Relaxed structures from a DFT study of Bi on C's site in SiC (P63mc); 4H polytype, hexagonal (h) C site

They can include metastable forms, forms that only their symmetry keeps from distorting, and reference structures, such as a clean host or a free molecule. Many lattices were held, and may come from another functional.

A supercell with the defect (1 Bi, 35 C and 36 Si atoms, charge +1), relaxed in r2SCAN:
72
Lattice="9.228 0 0 4.614 7.9917 0 0 0 10.0714" pbc="T T T"
Si 4.616 2.663 0.013
Si 3.08 5.324 0.013
Si 6.152 5.324 0.013
Si 9.23 5.327 0.002
Si 7.693 7.988 0.002
Si 10.767 7.989 0.002
C 1.591 2.691 1.782
C 7.641 2.691 1.782
C 4.616 7.93 1.782
C 4.616 2.664 1.888
C 3.08 5.324 1.888
C 6.151 5.324 1.888
C 9.23 5.323 1.896
C 7.69 7.99 1.896
C 10.77 7.99 1.896
Si 9.23 1.773 2.025
Si 3.083 1.78 2.501
Si 6.149 1.78 2.501
Si 4.616 4.437 2.515
Si 7.684 4.438 2.501
Si 10.776 4.438 2.501
Si 6.151 7.094 2.501
Si 9.23 7.101 2.523
Si 12.309 7.094 2.501
C 3.138 1.772 4.403
C 6.093 1.772 4.405
Bi 9.23 1.774 4.369
C 4.616 4.437 4.412
C 7.663 4.491 4.403
C 10.797 4.49 4.405
C 6.185 7.049 4.405
C 12.274 7.05 4.403
C 9.23 7.101 4.41
Si 4.615 2.656 5.03
Si 6.159 5.327 5.03
Si 9.23 5.332 5.038
Si 12.301 5.329 5.03
Si 7.698 7.985 5.038
Si 10.762 7.986 5.038
Si 1.883 2.859 5.201
Si 7.349 2.86 5.201
Si 4.615 7.593 5.201
C 4.615 2.663 6.922
C 3.079 5.325 6.922
C 6.153 5.324 6.922
C 9.23 5.329 6.918
C 7.695 7.987 6.918
C 10.764 7.987 6.918
C 1.587 2.688 7.016
C 7.644 2.689 7.016
C 4.616 7.935 7.016
Si 1.557 0.875 7.561
Si 4.616 0.887 7.558
Si 7.674 0.875 7.561
Si 3.116 3.572 7.603
Si 6.115 3.572 7.603
Si 9.23 3.57 7.561
Si 4.616 6.168 7.603
Si 7.691 6.212 7.558
Si 10.769 6.213 7.558
C 1.545 0.882 9.436
C 7.686 0.882 9.436
C 9.23 3.556 9.436
C 4.616 0.888 9.452
C 3.113 3.57 9.45
C 6.118 3.57 9.45
C 4.616 6.172 9.45
C 7.689 6.212 9.452
C 10.77 6.212 9.452
Si 1.579 2.684 9.996
Si 7.653 2.684 9.996
Si 4.616 7.944 9.996

A supercell with the defect (1 Bi, 127 C and 128 Si atoms, charge +1), relaxed in r2SCAN:
256
Lattice="12.304 0 0 6.152 10.6556 0 0 0 20.1428" pbc="T T T"
C 1.59 2.694 1.776
C 10.713 2.696 1.775
C 6.153 10.594 1.775
C 3.073 0.002 1.889
C 6.152 0.001 1.885
C 9.233 0.003 1.89
C 4.62 2.67 1.871
C 7.684 2.671 1.871
C 3.085 5.329 1.871
C 6.152 5.328 1.875
C 9.219 5.33 1.871
C 12.304 5.324 1.889
C 4.617 7.983 1.87
C 7.687 7.983 1.87
C 10.765 7.991 1.885
C 13.843 7.991 1.885
Si 12.304 1.776 2.029
Si 3.091 1.786 2.495
Si 6.153 1.78 2.506
Si 9.215 1.787 2.495
Si 4.62 4.443 2.508
Si 7.686 4.443 2.508
Si 10.752 4.449 2.494
Si 13.858 4.448 2.495
Si 6.153 7.099 2.508
Si 9.227 7.103 2.506
Si 12.305 7.106 2.515
Si 15.383 7.103 2.506
Si 7.691 9.751 2.494
Si 10.768 9.768 2.516
Si 13.842 9.768 2.516
Si 16.921 9.751 2.495
C 3.173 1.783 4.408
C 6.154 1.772 4.403
C 9.135 1.786 4.408
Bi 12.302 1.774 4.386
C 4.624 4.446 4.41
C 7.685 4.446 4.41
C 10.718 4.522 4.407
C 13.895 4.521 4.408
C 6.154 7.097 4.41
C 9.235 7.108 4.404
C 12.306 7.109 4.41
C 15.377 7.108 4.403
C 7.736 9.685 4.407
C 16.879 9.683 4.408
C 10.771 9.768 4.411
C 13.842 9.768 4.411
Si 6.154 -0.001 5.036
Si 4.672 2.668 5.039
Si 7.634 2.669 5.04
Si 6.153 5.329 5.043
Si 12.305 5.342 5.042
Si 3.108 5.376 5.04
Si 9.197 5.376 5.04
Si 4.59 7.941 5.04
Si 7.716 7.941 5.04
Si 10.769 7.994 5.036
Si 13.842 7.994 5.036
Si 9.24 10.65 5.042
Si 15.372 10.651 5.042
Si 1.901 2.874 5.2
Si 10.402 2.879 5.201
Si 6.156 10.232 5.201
C 3.078 0 6.926
C 6.153 0.001 6.923
C 9.228 0 6.926
C 4.622 2.669 6.935
C 7.682 2.67 6.935
C 3.085 5.332 6.935
C 6.152 5.328 6.934
C 9.22 5.332 6.935
C 12.304 5.33 6.926
C 4.615 7.982 6.935
C 7.69 7.982 6.935
C 10.766 7.992 6.923
C 13.844 7.992 6.923
C 1.589 2.694 7.022
C 10.715 2.696 7.022
C 6.154 10.595 7.022
Si 1.553 0.878 7.582
Si 4.618 0.889 7.563
Si 7.685 0.889 7.563
Si 10.751 0.879 7.582
Si 3.115 3.574 7.631
Si 6.151 3.554 7.575
Si 9.187 3.575 7.631
Si 12.303 3.569 7.582
Si 4.616 6.213 7.575
Si 7.686 6.213 7.575
Si 10.762 6.218 7.563
Si 13.846 6.218 7.563
Si 6.152 8.832 7.631
Si 9.228 8.874 7.563
Si 12.304 8.879 7.557
Si 15.379 8.875 7.563
C 12.302 8.878 9.447
C 1.538 0.886 9.464
C 4.612 0.888 9.453
C 7.688 0.888 9.453
C 10.763 0.886 9.464
C 3.092 3.56 9.495
C 6.15 3.551 9.462
C 9.208 3.561 9.496
C 12.302 3.552 9.464
C 4.613 6.213 9.462
C 7.687 6.213 9.462
C 10.762 6.213 9.453
C 13.842 6.213 9.453
C 6.15 8.857 9.496
C 9.224 8.877 9.453
C 15.38 8.877 9.453
Si 1.541 2.665 10.088
Si 4.622 2.662 10.096
Si 7.68 2.662 10.096
Si 10.761 2.665 10.088
Si 6.151 5.327 10.087
Si 9.224 5.335 10.096
Si 12.303 5.331 10.082
Si 15.382 5.335 10.096
Si 7.695 7.984 10.096
Si 10.766 7.992 10.076
Si 13.84 7.992 10.076
Si 16.912 7.984 10.096
Si 6.151 10.65 10.088
Si 9.23 10.653 10.082
Si 12.303 10.654 10.076
Si 15.376 10.653 10.082
C 0 -0.001 11.966
C 3.078 -0.001 11.963
C 9.227 -0.001 11.963
C 1.539 2.664 11.966
C 4.618 2.661 11.972
C 7.686 2.661 11.972
C 10.766 2.664 11.966
C 6.152 5.328 11.967
C 9.229 5.332 11.972
C 12.304 5.33 11.963
C 15.379 5.332 11.972
C 7.694 7.99 11.972
C 10.767 7.992 11.959
C 13.841 7.992 11.959
C 16.914 7.99 11.972
C 12.304 10.654 11.959
Si 3.078 1.775 12.594
Si 6.153 1.772 12.598
Si 9.228 1.775 12.594
Si 12.305 1.777 12.593
Si 4.615 4.441 12.596
Si 7.691 4.441 12.596
Si 10.768 4.442 12.594
Si 13.842 4.442 12.594
Si 6.153 7.104 12.596
Si 9.233 7.107 12.598
Si 12.305 7.107 12.591
Si 15.377 7.107 12.598
Si 7.693 9.768 12.594
Si 10.769 9.767 12.591
Si 13.841 9.767 12.591
Si 16.917 9.768 12.594
C 3.079 1.777 14.481
C 6.154 1.773 14.483
C 9.23 1.777 14.481
C 12.306 1.778 14.48
C 4.616 4.442 14.484
C 7.692 4.442 14.484
C 10.769 4.443 14.481
C 13.843 4.443 14.481
C 6.154 7.106 14.484
C 9.234 7.108 14.483
C 12.306 7.108 14.482
C 15.378 7.108 14.483
C 7.694 9.77 14.481
C 10.77 9.769 14.482
C 13.843 9.769 14.481
C 16.919 9.77 14.481
Si 0.001 0 15.097
Si 3.08 0 15.1
Si 6.153 -0.001 15.106
Si 9.227 0 15.1
Si 1.54 2.665 15.096
Si 4.617 2.662 15.099
Si 7.689 2.662 15.099
Si 10.767 2.665 15.097
Si 6.153 5.329 15.102
Si 9.231 5.332 15.099
Si 12.305 5.332 15.1
Si 15.38 5.332 15.099
Si 7.695 7.992 15.099
Si 10.769 7.994 15.106
Si 13.842 7.994 15.106
Si 16.916 7.992 15.099
C 1.542 2.666 16.98
C 4.619 2.661 16.98
C 7.686 2.661 16.98
C 10.763 2.666 16.98
C 6.153 5.328 16.986
C 9.229 5.334 16.98
C 12.305 5.333 16.984
C 15.38 5.334 16.98
C 7.696 7.99 16.98
C 10.768 7.993 16.993
C 13.841 7.993 16.993
C 16.913 7.99 16.98
C 6.153 10.652 16.98
C 9.232 10.654 16.984
C 12.305 10.654 16.993
C 15.377 10.654 16.984
Si 1.542 0.885 17.597
Si 4.614 0.887 17.616
Si 7.689 0.887 17.616
Si 10.762 0.885 17.597
Si 3.087 3.558 17.591
Si 6.152 3.552 17.61
Si 9.216 3.558 17.591
Si 12.304 3.556 17.597
Si 4.614 6.215 17.61
Si 7.689 6.215 17.61
Si 10.766 6.216 17.616
Si 13.842 6.216 17.616
Si 6.152 8.865 17.591
Si 9.228 8.879 17.616
Si 12.304 8.879 17.622
Si 15.379 8.879 17.616
C 1.54 0.884 19.488
C 4.612 0.887 19.513
C 7.689 0.887 19.513
C 10.761 0.884 19.487
C 3.101 3.566 19.47
C 6.15 3.552 19.503
C 9.199 3.566 19.47
C 12.302 3.555 19.488
C 4.614 6.213 19.503
C 7.687 6.213 19.503
C 10.764 6.214 19.513
C 13.841 6.214 19.513
C 6.15 8.847 19.47
C 9.226 8.878 19.513
C 12.302 8.878 19.518
C 15.379 8.878 19.513
Si 3.075 0 20.13
Si 6.151 -0.001 20.136
Si 9.228 0 20.13
Si 1.576 2.686 20.05
Si 4.619 2.668 20.121
Si 7.683 2.668 20.121
Si 10.726 2.686 20.05
Si 3.082 5.33 20.121
Si 6.151 5.327 20.126
Si 9.221 5.33 20.121
Si 12.303 5.327 20.13
Si 4.614 7.983 20.121
Si 7.689 7.984 20.121
Si 10.765 7.991 20.136
Si 13.841 7.991 20.136
Si 6.151 10.61 20.05

A supercell with the defect (1 Bi, 35 C and 36 Si atoms, charge +1), relaxed in HSE06 with r2SCAN's correction to the forces for the k-mesh:
72
Lattice="9.2062 0 0 4.6031 7.9728 0 0 0 10.0483" pbc="T T T"
Si 4.601 2.657 0.01
Si 3.068 5.313 0.01
Si 6.134 5.313 0.01
C 1.586 2.687 1.773
C 7.622 2.687 1.773
C 4.604 7.914 1.773
C 3.067 0.001 1.887
C 6.14 0.001 1.887
C 4.604 2.66 1.881
C 3.072 5.314 1.881
C 6.136 5.314 1.881
C 9.207 5.313 1.887
Si 9.21 1.774 2.015
Si 3.076 1.78 2.491
Si 6.137 1.78 2.492
Si 4.607 4.432 2.505
Si 7.668 4.432 2.491
Si 10.751 4.432 2.492
Si 6.137 7.083 2.492
Si 9.21 7.089 2.513
Si 12.282 7.083 2.491
C 3.135 1.776 4.389
C 6.085 1.777 4.39
Bi 9.214 1.779 4.355
C 4.61 4.436 4.398
C 7.651 4.488 4.388
C 10.776 4.488 4.39
C 6.175 7.043 4.39
C 12.251 7.043 4.389
C 9.213 7.093 4.396
Si 3.078 0.001 5.022
Si 6.136 0.001 5.022
Si 4.607 2.656 5.013
Si 6.146 5.321 5.013
Si 9.21 5.325 5.022
Si 12.275 5.322 5.013
Si 1.88 2.858 5.185
Si 7.334 2.859 5.185
Si 4.606 7.582 5.185
C 4.604 2.659 6.9
C 3.072 5.316 6.9
C 6.139 5.315 6.9
C 9.208 5.319 6.899
C 7.677 7.971 6.899
C 10.739 7.971 6.899
C 1.583 2.685 6.996
C 7.626 2.685 6.996
C 4.604 7.919 6.996
Si 1.551 0.874 7.539
Si 4.602 0.885 7.537
Si 7.653 0.874 7.539
Si 9.205 3.562 7.539
Si 7.67 6.199 7.537
Si 10.741 6.199 7.537
Si 3.108 3.565 7.581
Si 6.097 3.565 7.581
Si 4.602 6.153 7.581
C 1.534 0.878 9.411
C 4.598 0.884 9.426
C 7.661 0.878 9.411
C 9.201 3.545 9.411
C 3.1 3.56 9.425
C 6.095 3.56 9.425
C 4.598 6.154 9.425
C 7.664 6.195 9.426
C 10.738 6.195 9.426
Si 1.571 2.679 9.967
Si 7.63 2.678 9.967
Si 9.204 5.315 10.046
Si 4.601 7.926 9.967
Si 7.671 7.97 10.046
Si 10.737 7.971 10.046

A supercell with the defect (1 Bi, 35 C and 36 Si atoms, charge +1), relaxed in PBEsol with r2SCAN's correction to the forces for the k-mesh:
72
Lattice="9.2371 0 0 4.6185 7.9995 0 0 0 10.0796" pbc="T T T"
Si 4.616 2.666 0.011
Si 3.077 5.33 0.011
Si 6.154 5.331 0.011
C 1.594 2.697 1.78
C 7.645 2.697 1.78
C 4.62 7.937 1.779
C 3.078 0.001 1.893
C 6.161 0.001 1.893
C 4.62 2.668 1.888
C 3.081 5.331 1.888
C 6.157 5.332 1.888
C 9.238 5.331 1.893
Si 9.24 1.779 2.004
Si 3.086 1.785 2.5
Si 6.158 1.786 2.5
Si 4.622 4.446 2.512
Si 7.695 4.446 2.5
Si 10.787 4.446 2.5
Si 6.158 7.107 2.5
Si 9.241 7.113 2.521
Si 12.323 7.107 2.5
C 3.146 1.779 4.4
C 6.107 1.781 4.402
Bi 9.245 1.785 4.365
C 4.626 4.451 4.411
C 7.68 4.505 4.4
C 10.81 4.505 4.403
C 6.198 7.068 4.402
C 9.245 7.118 4.41
C 12.291 7.07 4.4
Si 3.088 0.001 5.037
Si 6.157 0.002 5.037
Si 4.622 2.665 5.028
Si 6.167 5.339 5.028
Si 9.242 5.343 5.037
Si 12.316 5.341 5.028
Si 1.896 2.874 5.207
Si 7.351 2.875 5.206
Si 4.623 7.598 5.206
C 4.619 2.667 6.92
C 3.081 5.334 6.92
C 6.16 5.333 6.92
C 9.239 5.337 6.92
C 7.702 7.998 6.92
C 10.775 7.998 6.92
C 1.587 2.693 7.023
C 7.654 2.694 7.023
C 4.62 7.947 7.022
Si 1.556 0.877 7.563
Si 4.617 0.888 7.56
Si 7.68 0.877 7.563
Si 3.119 3.577 7.604
Si 6.116 3.577 7.604
Si 9.236 3.573 7.563
Si 4.618 6.172 7.604
Si 7.696 6.219 7.56
Si 10.777 6.22 7.56
C 1.539 0.881 9.442
C 7.687 0.881 9.442
C 9.231 3.557 9.442
C 4.613 0.887 9.456
C 3.111 3.573 9.454
C 6.114 3.572 9.454
C 4.613 6.172 9.454
C 7.689 6.215 9.456
C 10.773 6.215 9.456
Si 1.577 2.688 9.997
Si 7.655 2.688 9.997
Si 4.616 7.951 9.997
Si 9.234 5.333 10.078
Si 7.696 7.997 10.078
Si 10.773 7.997 10.078
